Relaxed structures from a DFT study of Au substituting for Si at the Σ19 (331)[1-10] symmetric tilt grain boundary in diamond-cubic Si

They can include metastable forms and reference structures, such as a clean host or a free molecule. Learned potentials proposed many of the starting structures, and made any amorphous part.

A periodic cell (AuSi155, net moment 0.2 μB), relaxed in r2SCAN:
156
Lattice="5.7745 8.3901 0 -5.7745 8.3901 0 0 0 32.5489" pbc="T T T"
Si -3.848 8.794 1.178
Si 0.002 8.796 1.185
Si 3.85 8.796 1.185
Si -1.924 7.525 1.645
Si 1.926 7.523 1.647
Si 0.002 15.915 1.645
Si -0.001 3.568 2.191
Si -1.922 11.958 2.191
Si 1.926 11.959 2.195
Si -3.849 10.661 2.573
Si 0.002 10.66 2.591
Si 3.85 10.66 2.591
Si -1.924 6.592 3.739
Si 1.926 6.59 3.742
Si 0.001 14.982 3.739
Si -0.001 5.255 3.891
Si -1.922 13.645 3.891
Si 1.926 13.647 3.896
Si -3.849 9.748 4.774
Si 0.003 9.75 4.802
Si 3.849 9.75 4.802
Si 0.003 0.045 5.168
Si -1.925 8.435 5.168
Si 1.926 8.43 5.176
Si -0.002 4.382 6.085
Si -1.92 12.773 6.085
Si 1.926 12.776 6.093
Si -1.927 3.071 6.431
Si 1.926 3.068 6.389
Si 0.004 11.462 6.431
Si -1.926 7.536 7.327
Si 1.925 7.529 7.335
Si 0.002 15.926 7.327
Si -3.849 6.202 7.62
Si -0.007 6.202 7.607
Si 3.857 6.202 7.608
Si -3.848 10.574 8.568
Si 0.006 10.586 8.63
Si 3.844 10.585 8.63
Si -0.001 0.868 8.909
Si 1.925 9.242 8.925
Si -1.922 9.257 8.91
Si -0.013 5.326 9.8
Si -1.913 13.717 9.8
Si 1.925 13.719 9.82
Si 1.925 4.012 10.048
Si -1.931 4.01 10.158
Si 0.005 12.401 10.158
Si 1.925 8.333 11.087
Si -1.928 8.373 11.081
Si 0.004 16.763 11.078
Si -3.849 7.047 11.447
Si -0.007 7.015 11.457
Si 3.859 7.018 11.456
Si 1.918 3.235 12.226
Si -1.938 3.135 12.356
Si 0.007 11.528 12.358
Si 0.02 1.844 12.507
Si -1.951 10.238 12.509
Si 1.921 10.173 12.52
Si -0.053 6.088 13.661
Si 3.903 6.098 13.659
Si -3.848 6.156 13.665
Au 1.93 4.734 14.141
Si -1.956 4.802 14.079
Si 0.03 13.198 14.078
Si 0.02 0.923 14.619
Si 1.926 9.239 14.618
Si -1.942 9.31 14.618
Si -3.849 8.012 15.085
Si -0.014 7.973 15.073
Si 3.868 7.977 15.072
Si 0.03 2.544 16.295
Si -1.932 3.824 16.288
Si -1.961 10.938 16.291
Si 1.921 10.87 16.276
Si 0.001 12.218 16.286
Si 1.918 3.969 16.439
Si -3.853 8.001 17.467
Si -0.008 7.979 17.462
Si 3.85 7.977 17.461
Si -0.007 0.878 17.929
Si 1.921 9.245 17.926
Si -1.927 9.271 17.926
Si -1.931 4.828 18.489
Si 0.002 13.219 18.488
Si 1.922 4.817 18.628
Si -3.852 6.135 18.881
Si -0.011 6.13 18.905
Si 3.855 6.13 18.905
Si -0.005 1.798 20.035
Si -1.924 10.189 20.034
Si 1.923 10.184 20.024
Si -1.93 3.135 20.187
Si 0.002 11.526 20.187
Si 1.923 3.118 20.267
Si -3.852 7.039 21.098
Si -0.008 7.038 21.111
Si 3.854 7.038 21.111
Si -1.928 8.357 21.478
Si 1.923 8.353 21.471
Si -0.001 16.747 21.479
Si -1.928 4.007 22.386
Si 1.923 3.999 22.439
Si 0.001 12.397 22.385
Si -0.004 5.317 22.732
Si -1.924 13.707 22.732
Si 1.924 13.711 22.721
Si 0 0.866 23.638
Si -1.927 9.256 23.638
Si 1.924 9.253 23.63
Si 0 10.587 23.918
Si 3.848 10.586 23.918
Si -3.851 10.581 23.953
Si -3.85 6.196 24.921
Si -0.003 6.195 24.927
Si 3.851 6.195 24.927
Si -1.925 7.529 25.211
Si 1.924 7.527 25.207
Si 0 15.919 25.211
Si -1.926 3.072 26.115
Si 1.925 3.069 26.137
Si 0 11.462 26.114
Si -0.001 4.382 26.456
Si -1.924 12.772 26.456
Si 1.925 12.774 26.451
Si 0.001 0.039 27.37
Si -1.925 8.429 27.37
Si 1.925 8.428 27.366
Si 0.001 9.747 27.739
Si 3.849 9.747 27.739
Si -3.849 9.745 27.753
Si 0 5.254 28.649
Si -1.924 13.644 28.649
Si 1.925 13.645 28.646
Si -1.924 6.589 28.802
Si 1.925 6.589 28.802
Si 0 14.979 28.802
Si -3.849 10.659 29.958
Si 0.001 10.658 29.95
Si 3.85 10.658 29.95
Si 0 3.566 30.348
Si -1.923 11.956 30.348
Si 1.925 11.957 30.346
Si -1.923 7.524 30.894
Si 1.926 7.524 30.895
Si 0 15.914 30.894
Si -3.849 8.793 31.355
Si 0.001 8.796 31.357
Si 3.85 8.796 31.357
Si -0.001 4.565 32.544
Si -1.925 5.899 32.545
Si 1.926 5.897 32.546
Si -1.922 12.955 32.544
Si 1.926 12.954 32.545
Si 0.001 14.289 32.545

A periodic cell (AuSi155, net moment 0.2 μB), relaxed in r2SCAN:
156
Lattice="5.7745 8.3901 0 -5.7745 8.3901 0 0 0 32.5489" pbc="T T T"
Si 0.001 4.538 -0.003
Si -3.848 8.762 1.176
Si 0.002 8.768 1.185
Si 3.851 8.768 1.185
Si -1.922 7.494 1.644
Si 1.926 7.495 1.648
Si 0.001 15.885 1.645
Si 0.003 3.532 2.196
Si -1.923 11.922 2.195
Si 1.927 11.928 2.193
Si -3.847 10.618 2.581
Si 0.004 10.627 2.594
Si 3.85 10.627 2.595
Si -1.919 6.552 3.735
Si 1.927 6.555 3.742
Si -0.001 14.943 3.736
Si 0.004 5.217 3.897
Si -1.924 13.608 3.897
Si 1.927 13.612 3.895
Si -3.845 9.686 4.781
Si 0.007 9.711 4.806
Si 3.85 9.712 4.807
Si -1.91 8.381 5.176
Si 1.928 8.387 5.183
Si 5.768 8.384 5.176
Si 0.008 4.335 6.092
Si -1.925 12.726 6.091
Si 1.928 12.741 6.091
Si -1.925 3.036 6.431
Si 1.929 3.012 6.384
Si 0.006 11.427 6.43
Si -1.898 7.469 7.336
Si 1.929 7.485 7.347
Si -0.015 15.864 7.336
Si 0.026 6.126 7.646
Si 3.836 6.131 7.64
Si -3.845 6.169 7.617
Si -3.845 10.483 8.548
Si 0.009 10.559 8.63
Si 3.848 10.559 8.631
Si -0.016 0.811 8.903
Si -1.901 9.199 8.899
Si 1.928 9.22 8.919
Si 1.931 13.716 9.821
Si 0.04 5.233 9.862
Si -1.949 13.633 9.854
Si 1.941 3.816 10.111
Si -1.934 3.992 10.158
Si 0.019 12.384 10.155
Si -1.897 8.336 11.073
Si 1.925 8.335 11.084
Si -0.027 16.728 11.078
Si -3.85 7.047 11.452
Si 0.024 6.986 11.469
Si 3.826 6.986 11.469
Si -1.955 3.172 12.369
Si -1.872 10.228 12.443
Si 0.029 11.566 12.366
Si -0.059 1.83 12.459
Au 1.919 3.252 12.455
Si 1.922 10.181 12.521
Si -3.852 6.161 13.672
Si 0.005 6.159 13.714
Si 3.836 6.155 13.714
Si -1.928 4.861 14.08
Si -0.003 13.252 14.08
Si 1.918 4.885 14.246
Si 0.023 0.973 14.594
Si 1.917 9.288 14.628
Si -1.973 9.375 14.586
Si -3.858 8.045 15.06
Si -0.045 8.06 15.069
Si 3.872 8.05 15.076
Si 0.01 2.56 16.284
Si -1.932 3.865 16.28
Si 1.92 10.92 16.277
Si -1.947 10.954 16.282
Si -0.002 12.256 16.279
Si 1.918 3.917 16.389
Si -3.855 8.029 17.443
Si -0.015 8.022 17.455
Si 3.85 8.02 17.46
Si -0.005 0.91 17.916
Si -1.932 9.303 17.914
Si 1.918 9.286 17.919
Si -1.932 4.859 18.481
Si -0.003 13.249 18.481
Si 1.919 4.866 18.567
Si -3.854 6.165 18.864
Si -0.013 6.166 18.885
Si 3.852 6.163 18.888
Si -0.003 1.827 20.023
Si -1.932 10.219 20.021
Si 1.919 10.214 20.02
Si -1.931 3.162 20.176
Si 1.919 3.16 20.224
Si -0.004 11.553 20.177
Si -3.854 7.061 21.084
Si -0.01 7.064 21.097
Si 3.851 7.063 21.099
Si -1.932 8.382 21.462
Si 1.921 8.376 21.46
Si -0.002 16.771 21.464
Si -1.929 4.025 22.377
Si 1.921 4.023 22.409
Si -0.003 12.416 22.377
Si -0.006 5.338 22.717
Si -1.927 13.728 22.718
Si 1.921 13.729 22.708
Si -0.001 0.879 23.627
Si -1.93 9.27 23.626
Si 1.922 9.266 23.623
Si -3.853 10.599 23.929
Si -0.003 10.6 23.908
Si 3.846 10.6 23.908
Si -3.852 6.203 24.911
Si -0.004 6.203 24.917
Si 3.848 6.203 24.918
Si -1.928 7.538 25.199
Si 1.922 7.536 25.198
Si -0.002 15.927 25.2
Si -1.927 3.075 26.109
Si 1.923 3.074 26.122
Si -0.002 11.465 26.109
Si -0.003 4.386 26.446
Si -1.926 12.776 26.447
Si 1.923 12.777 26.442
Si -0.001 0.036 27.363
Si -1.927 8.427 27.362
Si 1.923 8.426 27.362
Si -3.851 9.744 27.74
Si -0.001 9.745 27.732
Si 3.848 9.745 27.732
Si -0.001 5.247 28.644
Si -1.926 13.637 28.645
Si 1.924 13.638 28.641
Si -1.925 6.583 28.794
Si 1.924 6.583 28.796
Si -0.002 14.973 28.795
Si 0 10.644 29.947
Si 3.849 10.644 29.947
Si -3.85 10.644 29.951
Si 0 3.553 30.343
Si -1.925 11.943 30.343
Si 1.925 11.944 30.34
Si -1.923 7.505 30.892
Si 1.925 7.506 30.895
Si -0.001 15.895 30.892
Si -3.849 8.774 31.352
Si 0.001 8.779 31.356
Si 3.85 8.779 31.356
Si -1.923 5.873 32.54
Si 1.926 5.873 32.543
Si -1.924 12.929 32.545
Si 1.926 12.93 32.543
Si 0 14.264 32.54
